Relaxed structures: Fm-3m ThN(111) on Cc Ga2S3(010)

6 cells of ThN(111) on 1 of Ga2S3(010), with [10-1] along [001]; the film is strained by +1.5% and −4.8% in the plane and +1.9% along its normal. The learned potential PET-MAD placed the film on the substrate, for up to three pairs of terminations. DFT then relaxed up to 6 Å on each side of the interface, with the rest of the substrate held and the rest of the film rigid, and the same atoms of each slab alone.

The interface (24 Ga, 24 N, 36 S and 24 Th atoms), relaxed in r2SCAN+rVV10:
108
Lattice="7.0271 0 0 1.291 9.5144 0 0 0 46.08" pbc="T T F"
S 0.892 5.443 7.027
Ga 1.939 6.644 8.489
S 5.497 3.369 8.976
S 4.025 6.878 8.957
Ga 7.47 4.49 9.059
Ga 3.936 4.858 9.966
S 7.155 6.651 10.002
S 3.989 0.266 10.119
S 2.153 3.525 10.119
Ga 5.475 1.755 10.586
S 6.999 1.923 12.11
S 4.788 5.054 12.17
Ga 6.746 6.312 12.205
S 2.804 8.154 12.19
Ga 4.731 9.457 12.259
Ga 8.272 9.513 13.224
S 3.242 1.899 13.304
S 1.259 4.983 13.295
Ga 3.21 6.234 13.398
S 6.365 8.223 13.411
Ga 2.54 1.505 15.348
S 0.602 0.248 15.435
S 5.76 3.448 15.378
S 3.909 6.711 15.422
Ga 0.646 4.758 15.538
Ga 4.16 4.758 16.406
S 4.116 0.248 16.509
S 7.423 6.711 16.521
Ga 6.053 1.505 16.596
S 2.246 3.448 16.565
Ga 6.699 6.263 18.549
S 6.777 1.954 18.624
S 4.761 5.005 18.636
S 2.892 8.205 18.58
Ga 3.514 0.001 18.739
Ga 0 0.001 19.607
S 3.264 1.954 19.723
S 1.248 5.005 19.71
Ga 3.185 6.263 19.797
S 6.405 8.205 19.767
S 5.771 3.678 21.593
Ga 2.638 1.307 21.703
S 0.596 0.216 21.828
S 3.689 6.69 21.896
Ga 0.77 4.72 22.123
Ga 5.997 1.641 22.631
S 4.272 0.163 22.757
Ga 4.119 4.726 22.828
S 2.334 3.222 22.927
S 7.63 5.824 24.18
S 6.355 2.169 24.763
Ga 3.778 1.358 25.027
S 4.297 5.277 25.011
Ga 1.117 0.314 25.353
Ga 6.409 4.439 25.888
Ga 2.182 5.457 26.022
S 1.375 2.131 27.236
S 4.471 8.34 27.191
S 7.996 8.447 27.16
S 4.789 2.167 27.357
Th 1.127 4.252 28.971
Th 4.662 4.258 29.027
Th 6.267 7.335 29.049
Th 3.072 0.974 29.121
Th 6.591 1.011 29.087
Th 2.737 7.299 29.055
N 4.436 8.377 30.54
N 7.951 8.387 30.535
N 1.229 2.108 30.563
N 4.745 2.12 30.604
N 2.829 5.227 30.625
N 6.34 5.25 30.604
Th 2.953 3.147 32.042
Th 6.475 3.153 32.042
Th 1.04 6.334 32.06
Th 4.553 6.335 32.067
Th 2.647 9.479 32.11
Th 6.161 9.484 32.106
N 3.07 1.08 33.627
N 6.577 1.086 33.614
N 1.159 4.232 33.613
N 4.673 4.225 33.608
N 2.755 7.336 33.641
N 6.264 7.344 33.641
Th 1.273 2.126 35.118
Th 4.787 2.126 35.118
Th 2.874 5.297 35.118
Th 6.388 5.297 35.118
Th 4.476 8.468 35.118
Th 7.99 8.468 35.118
N 1.412 0.041 36.404
N 4.926 0.041 36.404
N 3.014 3.213 36.404
N 6.527 3.213 36.404
N 1.102 6.384 36.404
N 4.615 6.384 36.404
Th 3.034 1.009 38.294
Th 6.548 1.009 38.294
Th 1.122 4.181 38.294
Th 4.636 4.181 38.294
Th 2.724 7.352 38.294
Th 6.237 7.352 38.294
N 1.275 2.112 39.106
N 4.788 2.112 39.106
N 2.876 5.283 39.106
N 6.39 5.283 39.106
N 4.478 8.455 39.106
N 7.991 8.455 39.106

The slab of Cc Ga2S3(010) alone (24 Ga and 36 S atoms), relaxed in r2SCAN+rVV10:
60
Lattice="7.0271 0 0 1.291 9.5144 0 0 0 34.56" pbc="T T F"
S 0.892 5.443 6.733
Ga 1.939 6.644 8.195
S 5.497 3.369 8.682
S 4.025 6.878 8.664
Ga 7.47 4.49 8.766
Ga 3.936 4.858 9.672
S 7.155 6.651 9.709
S 3.989 0.266 9.825
S 2.153 3.525 9.825
Ga 5.475 1.755 10.293
S 6.999 1.923 11.817
S 4.788 5.054 11.877
Ga 6.746 6.312 11.911
S 2.804 8.154 11.897
Ga 4.731 9.457 11.966
Ga 8.272 9.513 12.931
S 3.242 1.899 13.011
S 1.259 4.983 13.002
Ga 3.21 6.234 13.105
S 6.365 8.223 13.118
S 0.602 0.248 15.142
Ga 2.54 1.505 15.055
S 5.76 3.448 15.085
S 3.909 6.711 15.129
Ga 0.646 4.758 15.245
Ga 4.16 4.758 16.112
S 4.116 0.248 16.215
S 7.423 6.711 16.228
Ga 6.053 1.505 16.303
S 2.246 3.448 16.272
S 6.777 1.954 18.331
S 4.761 5.005 18.343
Ga 6.699 6.263 18.256
S 2.892 8.205 18.286
Ga 3.514 0.001 18.446
Ga 0 0.001 19.314
S 3.264 1.954 19.429
S 1.248 5.005 19.417
Ga 3.185 6.263 19.504
S 6.405 8.205 19.474
S 5.717 3.464 21.434
Ga 2.557 1.482 21.456
S 3.898 6.655 21.545
S 0.612 0.232 21.557
Ga 7.62 4.749 21.631
Ga 6.101 1.563 22.648
Ga 4.09 4.699 22.59
S 4.14 0.306 22.682
S 2.162 3.404 22.661
S 7.647 6.68 22.729
Ga 6.119 6.531 24.245
S 4.643 5.04 24.728
S 2.796 8.29 24.756
Ga 3.285 0.108 24.886
S 6.513 1.906 24.851
Ga 8.114 9.271 25.806
S 3.389 2.131 25.88
S 6.148 8.139 25.864
Ga 1.31 1.901 26.371
S 0.264 0.703 27.835

The strained slab of Fm-3m ThN(111) alone (24 N and 24 Th atoms), relaxed in r2SCAN+rVV10:
48
Lattice="7.0271 0 0 1.291 9.5144 0 0 0 23.04" pbc="T T F"
Th 2.657 1.724 6.504
Th 6.17 1.725 6.504
Th 0.744 4.896 6.505
Th 4.258 4.896 6.505
Th 2.346 8.068 6.504
Th 5.859 8.068 6.504
N 0.822 2.762 7.93
N 4.336 2.762 7.93
N 2.423 5.934 7.93
N 5.937 5.934 7.93
N 4.025 9.105 7.93
N 7.539 9.105 7.93
Th 0.948 0.664 9.448
Th 4.462 0.665 9.448
Th 2.55 3.836 9.448
Th 6.064 3.836 9.448
Th 4.152 7.007 9.448
Th 7.665 7.007 9.448
N 2.658 1.737 10.988
N 6.171 1.737 10.988
N 0.745 4.908 10.988
N 4.259 4.908 10.988
N 2.347 8.08 10.988
N 5.861 8.08 10.988
Th 0.867 2.81 12.485
Th 4.38 2.81 12.485
Th 2.468 5.982 12.485
Th 5.982 5.982 12.485
Th 4.07 9.153 12.485
Th 7.583 9.153 12.485
N 1.006 0.726 13.771
N 4.52 0.726 13.771
N 2.608 3.898 13.771
N 6.121 3.898 13.771
N 4.209 7.069 13.771
N 7.723 7.069 13.771
Th 2.628 1.694 15.661
Th 6.141 1.694 15.661
Th 0.716 4.865 15.661
Th 4.229 4.865 15.661
Th 2.317 8.037 15.661
Th 5.831 8.037 15.661
N 0.868 2.797 16.473
N 4.382 2.797 16.473
N 2.47 5.968 16.473
N 5.984 5.968 16.473
N 4.071 9.139 16.473
N 7.585 9.139 16.473

The interface (24 Ga, 24 N, 36 S and 24 Th atoms), relaxed in r2SCAN+rVV10:
108
Lattice="7.0271 0 0 1.291 9.5144 0 0 0 46.08" pbc="T T F"
S 0.892 5.443 6.606
Ga 1.939 6.644 8.068
S 4.025 6.878 8.536
S 5.497 3.369 8.555
Ga 7.47 4.49 8.639
Ga 3.936 4.858 9.545
S 7.155 6.651 9.581
S 3.989 0.266 9.698
S 2.153 3.525 9.698
Ga 5.475 1.755 10.165
S 6.999 1.923 11.689
S 4.788 5.054 11.749
Ga 6.746 6.312 11.784
S 2.804 8.154 11.769
Ga 4.731 9.457 11.838
Ga 8.272 9.513 12.803
S 3.242 1.899 12.883
S 1.259 4.983 12.874
Ga 3.21 6.234 12.977
S 6.365 8.223 12.99
Ga 2.54 1.505 14.927
S 0.602 0.248 15.014
S 5.76 3.448 14.957
S 3.909 6.711 15.002
Ga 0.646 4.758 15.117
Ga 4.16 4.758 15.985
S 4.116 0.248 16.088
S 2.246 3.448 16.144
S 7.423 6.711 16.1
Ga 6.053 1.505 16.175
Ga 6.699 6.263 18.128
S 6.777 1.954 18.203
S 4.761 5.005 18.215
S 2.892 8.205 18.159
Ga 3.514 0.001 18.319
Ga 0 0.001 19.186
S 3.264 1.954 19.302
S 1.248 5.005 19.289
S 6.405 8.205 19.346
Ga 3.185 6.263 19.376
Ga 2.474 1.547 21.325
S 5.687 3.566 21.25
S 0.536 0.286 21.413
S 3.905 6.743 21.392
Ga 7.635 4.783 21.517
Ga 5.965 1.618 22.448
S 2.205 3.475 22.54
Ga 4.111 4.8 22.452
S 3.998 0.365 22.648
S 7.734 6.726 22.612
Ga 6.193 6.603 24.108
S 6.721 2.188 24.407
S 4.608 5.236 24.605
Ga 3.491 0.371 24.941
Ga 6.95 0.315 25.513
S 6.457 8.309 25.635
S 3.076 8.537 25.708
S 3.491 2.058 26.353
Ga 2.081 0.796 27.569
S 6.859 1.262 27.574
Th 7.364 8.008 28.754
N 2.432 0.383 29.356
N 5.629 6.858 29.505
N 2.057 6.93 29.668
N 0.487 3.517 29.811
N 4.043 3.683 29.817
N 5.787 0.083 30.268
Th 0.567 1.442 30.545
Th 4.127 1.608 30.525
Th 2.218 4.787 30.492
Th 5.834 4.829 30.528
Th 3.931 7.91 30.564
N 2.314 2.424 32.207
N 3.891 5.734 32.223
N 5.758 2.45 32.288
N 7.387 5.468 32.509
N 5.299 8.74 32.588
N 2.084 8.812 32.574
Th 5.911 0.317 33.523
Th 0.503 3.499 33.737
Th 4.013 3.554 33.727
Th 2.098 6.725 33.669
Th 5.617 6.699 33.726
Th 2.413 0.439 33.765
N 0.612 1.437 35.23
N 4.125 1.437 35.23
N 2.213 4.609 35.23
N 5.727 4.609 35.23
N 3.815 7.78 35.23
N 7.328 7.78 35.23
Th 2.334 2.511 36.733
Th 5.848 2.511 36.733
Th 3.936 5.683 36.733
Th 7.449 5.683 36.733
Th 2.024 8.854 36.733
Th 5.537 8.854 36.733
N 2.461 0.415 38.235
N 5.974 0.415 38.235
N 0.549 3.586 38.235
N 4.062 3.586 38.235
N 2.15 6.758 38.235
N 5.664 6.758 38.235
Th 0.634 1.454 39.633
Th 4.148 1.454 39.633
Th 2.236 4.625 39.633
Th 5.749 4.625 39.633
Th 3.837 7.796 39.633
Th 7.351 7.796 39.633

The strained slab of Fm-3m ThN(111) alone (24 N and 24 Th atoms), relaxed in r2SCAN+rVV10:
48
Lattice="7.0271 0 0 1.291 9.5144 0 0 0 24" pbc="T T F"
Th 7.349 7.847 6.367
N 5.631 6.833 7.234
N 5.821 0.247 7.326
N 1.942 6.842 7.434
N 2.324 0.366 7.502
N 7.439 3.494 7.585
N 3.999 3.65 7.638
Th 4.117 1.508 8.273
Th 2.158 4.701 8.337
Th 5.789 4.808 8.325
Th 3.852 7.839 8.329
Th 0.518 1.381 8.365
N 5.701 2.373 10.133
N 2.242 2.5 10.071
N 3.818 5.717 10.083
N 7.32 5.483 10.313
N 5.27 8.814 10.274
N 1.97 8.882 10.34
Th 2.362 0.444 11.542
Th 5.845 0.355 11.48
Th 3.959 3.567 11.517
Th 5.563 6.743 11.513
Th 2.026 6.761 11.468
Th 7.468 3.518 11.552
N 0.555 1.459 13.038
N 4.069 1.459 13.038
N 2.157 4.631 13.038
N 5.67 4.631 13.038
N 3.758 7.802 13.038
N 7.272 7.802 13.038
Th 2.278 2.534 14.541
Th 5.791 2.534 14.541
Th 3.879 5.705 14.541
Th 7.393 5.705 14.541
Th 1.967 8.877 14.541
Th 5.481 8.877 14.541
N 2.404 0.437 16.043
N 5.918 0.437 16.043
N 0.492 3.608 16.043
N 4.006 3.608 16.043
N 2.094 6.78 16.043
N 5.607 6.78 16.043
Th 0.578 1.476 17.441
Th 4.091 1.476 17.441
Th 2.179 4.647 17.441
Th 5.693 4.647 17.441
Th 3.781 7.819 17.441
Th 7.294 7.819 17.441
